Relaxed surfaces of CrSn6Ge6Te13 (R3)

Miller indices refer to the conventional cell with roughly a = 15.6 Å, c = 10.9 Å. A slab's termination, or an adsorbate's site, needn't be the most stable one. Unless it was free, the lattice is the bulk crystal's, which may come from another functional.

A (21-31) slab (3 Cr, 18 Ge, 18 Sn and 39 Te atoms, net moment 12 μB), relaxed in r2SCAN with the first 30 atoms held:
78
Lattice="9.7238 0 0 1.3633 17.1602 0 0 0 27.9189" pbc="T T F"
Sn 7.32 13.232 11.365
Te 10.411 14.339 11.388
Te 4.404 12.438 11.516
Sn 1.384 11.151 11.771
Ge 5.225 9.177 12.183
Te 8.24 10.437 12.179
Ge 8.969 7.352 12.404
Te 2.51 8.401 12.411
Ge 3.151 5.366 12.738
Te 6.268 6.62 12.765
Te 0.408 4.74 13.024
Ge 7.007 3.37 13.193
Te 4.27 2.7 13.274
Sn 1.158 1.589 13.564
Te 8.003 0.82 13.902
Sn 6.334 16.716 13.857
Ge 10.282 14.702 14.19
Te 3.421 15.941 14.245
Sn 4.398 12.81 14.532
Te 7.49 13.883 14.612
Te 1.351 12.093 14.906
Cr 8.277 11.013 15.007
Te 5.535 10.133 15.198
Sn 2.406 8.985 15.379
Te 9.155 8.313 15.522
Ge 6.274 6.972 15.564
Sn 10.107 5.149 15.996
Te 3.474 6.256 16.019
Te 7.19 4.355 16.148
Sn 4.171 3.068 16.403
Sn 7.056 2.22 7.373
Te 4.263 1.572 7.693
Ge 1.039 0.339 7.781
Te 9.471 16.69 7.754
Ge 6.127 16.011 8.086
Te 3.502 15.036 8.174
Te 7.519 12.909 8.397
Ge 10.139 13.578 8.622
Te 1.579 10.927 8.718
Ge 4.286 11.572 8.873
Sn 8.105 9.985 9.168
Te 5.302 9.027 9.293
Sn 2.213 7.806 9.504
Te 9.092 7.011 9.628
Te 3.477 4.882 9.997
Sn 9.998 3.977 10.112
Ge 6.09 5.832 10.066
Te 7.085 3.168 10.273
Cr 4.147 2.027 10.439
Te 1.334 1.104 10.458
Sn 8.035 0.01 10.816
Te 6.376 16.457 10.81
Ge 3.467 15.198 11.037
Te 1.295 2.284 16.526
Te 5.309 0.295 17.01
Ge 8.086 1.084 17.035
Te 10.403 15.618 17.312
Ge 3.403 16.41 17.268
Te 4.485 13.777 17.696
Ge 7.291 14.342 17.686
Te 8.396 11.654 17.761
Ge 1.413 12.358 17.98
Sn 5.275 10.439 18.148
Te 2.407 9.783 18.388
Te 6.201 7.673 18.516
Sn 9.022 8.548 18.451
Ge 3.207 6.371 18.776
Sn 7.17 4.536 19.136
Te 0.507 5.546 19.099
Cr 1.302 2.802 19.338
Te 4.003 3.801 19.405
Te 8.393 1.932 19.705
Sn 5.148 0.55 19.968
Te 2.199 0.063 20.071
Ge 10.17 15.738 20.094
Te 7.531 14.977 20.414
Sn 4.087 14.303 20.581
Te 1.384 13.236 20.668

A (21-31) slab (3 Cr, 18 Ge, 18 Sn and 39 Te atoms, net moment 12 μB), relaxed in r2SCAN with the first 30 atoms held:
78
Lattice="9.7238 0 0 1.3633 17.1602 0 0 0 27.8867" pbc="T T F"
Ge 3.345 13.708 11.429
Te 6.208 14.947 11.484
Sn 7.184 11.816 11.771
Te 10.276 12.889 11.851
Te 4.138 11.099 12.145
Cr 1.34 10.02 12.246
Te 8.322 9.139 12.437
Sn 5.193 7.991 12.618
Ge 9.061 5.978 12.804
Te 2.218 7.319 12.761
Sn 3.17 4.155 13.235
Te 6.261 5.262 13.259
Te 9.977 3.361 13.387
Sn 6.958 2.074 13.642
Te 4.09 1.36 14.05
Ge 1.075 0.1 14.054
Ge 6.182 15.435 14.275
Te 9.447 16.485 14.282
Ge 10.088 13.449 14.608
Te 3.481 14.703 14.635
Te 7.345 12.823 14.895
Te 1.483 10.783 15.145
Ge 4.22 11.454 15.063
Sn 8.095 9.672 15.435
Sn 2.183 7.639 15.727
Te 5.216 8.903 15.772
Ge 6.132 5.625 16.06
Te 8.994 6.864 16.115
Sn 9.971 3.733 16.403
Te 3.339 4.806 16.483
Sn 3.378 3.016 7.239
Te 6.192 3.779 7.219
Te 9.566 2.019 7.524
Te 4.265 0.279 7.687
Cr 6.931 1.164 7.818
Sn 2.243 16.443 7.99
Te 9.124 15.54 8.09
Te 3.482 13.413 8.684
Ge 6.131 14.178 8.744
Te 7.197 11.611 8.794
Sn 9.992 12.503 8.849
Sn 4.097 10.322 9.247
Te 1.275 9.529 9.48
Te 5.332 7.431 9.668
Ge 5.87 4.47 9.847
Ge 7.977 8.276 9.764
Te 9.08 5.739 10.039
Ge 1.943 6.746 10.027
Ge 9.785 2.403 10.227
Te 3.127 3.793 10.165
Sn 3.983 0.723 10.623
Te 7.049 1.768 10.689
Te 2.464 16.974 10.948
Sn 9.136 15.899 11.063
Cr 4.124 1.917 16.843
Te 6.956 3.035 16.765
Te 1.351 0.987 16.964
Te 6.369 16.413 17.282
Sn 9.371 17.085 17.266
Ge 3.525 14.936 17.582
Te 10.451 14.303 17.755
Te 4.39 12.289 17.872
Sn 7.24 13.07 17.875
Sn 1.306 11.063 18.194
Ge 5.13 8.91 18.544
Te 8.223 10.343 18.468
Te 2.45 8.257 18.816
Ge 8.912 7.1 18.874
Ge 2.894 5.458 19.167
Te 6.257 6.414 19.263
Ge 6.857 3.632 19.419
Te 10.066 4.63 19.535
Te 4.288 2.523 19.585
Sn 1.209 1.34 19.911
Sn 6.39 16.874 20.141
Te 8.11 0.503 20.371
Ge 10.498 15.102 20.442
Te 3.464 15.687 20.499

A (10-11) slab (2 Cr, 12 Ge, 12 Sn and 26 Te atoms, net moment 8 μB), relaxed in r2SCAN with the first 24 atoms held:
52
Lattice="9.7238 0 0 -2.7868 9.3159 0 0 0 30.8076" pbc="T T F"
Te 8.322 0.941 11.707
Cr 1.34 1.799 11.979
Te 4.138 2.786 12.428
Sn 7.184 3.594 12.461
Te 0.553 4.485 13.063
Ge 3.345 5.406 13.104
Te 6.208 6.453 13.768
Sn -0.603 7.319 13.816
Te 2.429 8.393 14.483
Sn 5.309 9.228 14.573
Te 1.483 1.02 14.874
Ge 4.22 1.643 15.136
Te 7.345 2.915 15.671
Ge 0.364 3.6 15.733
Te 3.481 4.675 16.38
Ge 6.182 5.49 16.432
Te -0.277 6.396 16.959
Ge 2.439 7.182 17.147
Te 5.453 8.278 17.77
Sn -1.402 9.1 17.771
Te 4.404 1.028 18.19
Sn 7.32 1.792 18.453
Te 0.687 2.741 19.023
Ge 3.487 3.589 18.985
Te 0.424 6.726 7.275
Ge 2.935 7.443 7.732
Te 6.384 8.352 7.985
Ge -0.7 9.083 8.302
Te 5.413 0.792 8.413
Ge 8.168 1.406 8.923
Te 1.306 2.715 9.273
Sn 4.096 3.443 9.454
Te 7.182 4.708 9.647
Sn 0.307 5.446 9.958
Te 3.464 6.486 10.407
Ge 6.289 7.181 10.496
Te -0.521 8.533 11.026
Sn 2.429 9.188 11.329
Te 6.358 4.8 19.578
Sn -0.375 5.411 19.93
Te 2.729 6.575 20.131
Cr 5.522 7.413 20.494
Te -1.339 8.374 20.852
Sn 1.694 9.27 20.969
Te 7.555 0.664 21.4
Ge 0.443 1.664 21.552
Te 3.404 2.876 22.158
Sn 6.226 3.757 22.336
Te -0.33 4.649 22.896
Sn 2.503 5.497 22.909
Te 5.732 6.597 23.142
Ge -1.344 7.151 23.4

A (12-32) slab (3 Cr, 18 Ge, 18 Sn and 39 Te atoms, net moment 12 μB), relaxed in r2SCAN with the first 29 atoms held:
78
Lattice="11.615 0 0 -4.6662 17.7788 0 0 0 25.2645" pbc="T T F"
Sn 4.765 3.666 10.64
Sn 0.654 9.856 10.899
Te 2.609 12.497 10.882
Te 3.076 1.193 11.074
Sn -3.3 16.159 11.123
Ge 8.913 4.753 11.368
Te -0.843 7.258 11.395
Ge 4.961 10.952 11.683
Te 6.866 13.606 11.66
Te 7.512 2.202 11.783
Sn 0.843 17.399 11.99
Te 3.455 8.584 12.072
Ge 1.41 5.849 12.38
Te -0.739 14.739 12.586
Cr -2.423 12.258 12.708
Te 0.021 3.434 12.827
Ge 9.646 0.728 12.889
Te 7.632 9.849 13.004
Sn 5.809 7.059 13.206
Ge 1.667 13.276 13.433
Te 3.516 16.148 13.435
Ge 2.288 1.985 13.678
Te 4.088 4.601 13.773
Te 0.04 11.021 13.896
Sn -1.682 8.198 14.147
Te -3.749 17.231 14.196
Sn 5.906 14.603 14.382
Sn 6.461 3.014 14.642
Te 8.416 5.654 14.625
Te 1.739 1.941 7.161
Sn 7.048 17.256 7.292
Te 9.121 8.203 7.395
Sn 7.668 5.598 7.562
Te 5.116 14.133 7.656
Te 5.795 2.619 7.933
Te 1.725 9.181 8.187
Ge 3.941 0.697 8.344
Ge 3.671 11.893 8.296
Te -2.483 15.355 8.336
Sn -0.078 6.83 8.463
Te 9.679 3.749 8.802
Ge 7.362 13.124 8.923
Te 5.757 10.256 9.048
Cr 8.013 1.389 9.082
Te 1.842 16.71 9.216
Ge 3.922 8.015 9.383
Ge 0.81 2.722 9.602
Sn 0.007 13.974 9.671
Te 2.303 5.114 9.781
Te 10.508 0.077 9.89
Ge 8.381 8.793 9.925
Te -1.728 11.454 10.097
Te 6.781 6.248 10.292
Sn 4.22 15.232 10.266
Te 4.189 12.06 14.601
Te 4.842 0.459 15.042
Ge -1.604 15.7 15.079
Sn 2.449 9.426 15.18
Te -3.019 13.099 15.312
Ge -0.736 3.978 15.402
Te 1.038 6.774 15.518
Te 9.334 1.628 15.639
Sn 6.774 10.611 15.685
Te 5.061 7.76 16.139
Ge 2.822 16.547 16.082
Te 1.196 14.283 16.269
Cr 3.383 5.392 16.366
Ge -0.716 11.546 16.522
Te 1.769 3.127 16.732
Sn 11.452 0.086 16.893
Ge 7.256 6.346 17.007
Te -2.274 9.26 17.091
Ge 3.335 12.895 17.101
Te 5.145 15.386 17.255
Sn 4.043 1.582 17.612
Te 5.535 4.156 17.581
Te 1.738 10.446 17.861
Sn 0.173 7.951 18.055

A (11-20) slab (2 Cr, 12 Ge, 12 Sn and 26 Te atoms, net moment 8 μB), relaxed in r2SCAN with the first 20 atoms held:
52
Lattice="9.7238 0 0 4.1502 10.1903 0 0 0 29.2067" pbc="T T F"
Te 5.004 7.961 11.77
Ge 2.857 2.5 11.942
Te 9.843 1.94 12.32
Ge 11.848 6.786 12.418
Sn 6.732 1.082 13.083
Te 9.048 6.355 13.149
Sn 5.957 5.358 13.631
Te 3.852 0.55 13.733
Te 3.04 4.72 14.127
Sn 4.97 9.594 14.268
Sn 9.745 3.689 14.939
Te 11.781 9.08 14.965
Ge 8.919 7.952 15.48
Te 6.876 3.239 15.627
Ge 3.862 2.118 16.203
Te 6.126 7.414 16.228
Sn 3.034 6.422 16.644
Te 1.146 1.531 16.759
Ge 7.606 0.593 17.229
Te 9.712 5.953 17.303
Te 4.827 4.055 7.137
Sn 7.022 8.947 7.336
Te 4.274 8.292 7.781
Ge 2.359 3.282 7.888
Te 8.885 2.088 8.427
Ge 10.749 7.451 8.587
Sn 5.951 1.702 8.708
Te 8.097 6.711 8.918
Ge 4.784 5.934 9.21
Te 2.723 0.957 9.48
Te 11.795 5.275 9.977
Cr 4.13 10.12 9.994
Ge 8.717 3.828 10.512
Te 11.127 9.338 10.618
Te 5.952 3.459 11.124
Sn 7.981 8.488 11.335
Te 4.913 0.069 17.828
Cr 6.989 5.108 17.865
Te 4.248 4.436 18.541
Ge 5.931 9.62 18.654
Te 12.941 8.77 19.146
Sn 10.874 3.409 19.309
Te 7.914 2.747 19.783
Ge 9.873 7.696 19.974
Te 7.132 6.881 20.054
Ge 4.785 1.508 20.251
Sn 4.031 6.319 20.739
Te 2.117 1.077 20.885
Sn 8.434 0.346 21.527
Te 10.82 5.657 21.633
Sn 7.996 4.787 21.903
Te 9.802 9.731 21.93
